Relaxed crystal structures

CuIn2AsSe2 (I-4m2), relaxed in r2SCAN:
{"group": "I-4m2", "cell": {"a": 4.209, "c": 17.547}, "sites": [["Cu", "2a", 0, 0, 0], ["In", "4e", 0, 0, 0.3389], ["As", "2c", 0, 0.5, 0.25], ["Se", "4f", 0, 0.5, 0.5705]]}

CuIn2AsSe2 (I-4m2), relaxed in r2SCANh:
{"group": "I-4m2", "cell": {"a": 4.198, "c": 17.525}, "sites": [["Cu", "2a", 0, 0, 0], ["In", "4e", 0, 0, 0.3386], ["As", "2c", 0, 0.5, 0.25], ["Se", "4f", 0, 0.5, 0.5715]]}

CuGaGe2As4 (I-4), relaxed in r2SCAN:
{"group": "I-4", "cell": {"a": 5.629, "c": 11.19}, "sites": [["Cu", "2a", 0, 0, 0], ["Ge", "2b", 0, 0, 0.5], ["Ga", "2c", 0, 0.5, 0.25], ["Ge", "2d", 0, 0.5, 0.75], ["As", "8g", 0.243, 0.2415, 0.1201]]}

CuInGe2As4 (I-4), relaxed in r2SCAN:
{"group": "I-4", "cell": {"a": 5.759, "c": 11.328}, "sites": [["Cu", "2a", 0, 0, 0], ["Ge", "2b", 0, 0, 0.5], ["In", "2c", 0, 0.5, 0.25], ["Ge", "2d", 0, 0.5, 0.75], ["As", "8g", 0.257, 0.2295, 0.1153]]}

CuGaSnGeAs4 (I-4), relaxed in r2SCAN:
{"group": "I-4", "cell": {"a": 5.72, "c": 11.502}, "sites": [["Cu", "2a", 0, 0, 0], ["Sn", "2b", 0, 0, 0.5], ["Ga", "2c", 0, 0.5, 0.25], ["Ge", "2d", 0, 0.5, 0.75], ["As", "8g", 0.231, 0.2287, 0.1255]]}

CuAlSnGeAs4 (I-4), relaxed in r2SCAN:
{"group": "I-4", "cell": {"a": 5.72, "c": 11.485}, "sites": [["Cu", "2a", 0, 0, 0], ["Sn", "2b", 0, 0, 0.5], ["Al", "2c", 0, 0.5, 0.25], ["Ge", "2d", 0, 0.5, 0.75], ["As", "8g", 0.2316, 0.2292, 0.1259]]}

CuInSnGeAs4 (I-4), relaxed in r2SCAN:
{"group": "I-4", "cell": {"a": 5.853, "c": 11.626}, "sites": [["Cu", "2a", 0, 0, 0], ["Ge", "2b", 0, 0, 0.5], ["In", "2c", 0, 0.5, 0.25], ["Sn", "2d", 0, 0.5, 0.75], ["As", "8g", 0.2451, 0.2434, 0.1103]]}

CuAlSnGeAs4 (I-4), no spin, relaxed in r2SCAN:
{"group": "I-4", "cell": {"a": 5.734, "c": 11.412}, "sites": [["Cu", "2a", 0, 0, 0], ["Ge", "2b", 0, 0, 0.5], ["Al", "2c", 0, 0.5, 0.25], ["Sn", "2d", 0, 0.5, 0.75], ["As", "8g", 0.2319, 0.2563, 0.1156]]}

CuInSnGeAs4 (Pc), relaxed in r2SCAN:
{"group": "Pn", "cell": {"a": 8.232, "b": 7.105, "c": 6.792, "beta": 89.93}, "sites": [["Cu", "2a", 0.125, 0.8334, 0], ["In", "2a", 0.8751, 0.6579, 0.4951], ["Sn", "2a", 0.6286, 0.8278, -0.0037], ["Ge", "2a", 0.3756, 0.6709, 0.4947], ["As", "2a", 0.1385, 0.8283, 0.3496], ["As", "2a", 0.8978, 0.6573, 0.8863], ["As", "2a", 0.6129, 0.8512, 0.3857], ["As", "2a", 0.3563, 0.6894, 0.8572]]}
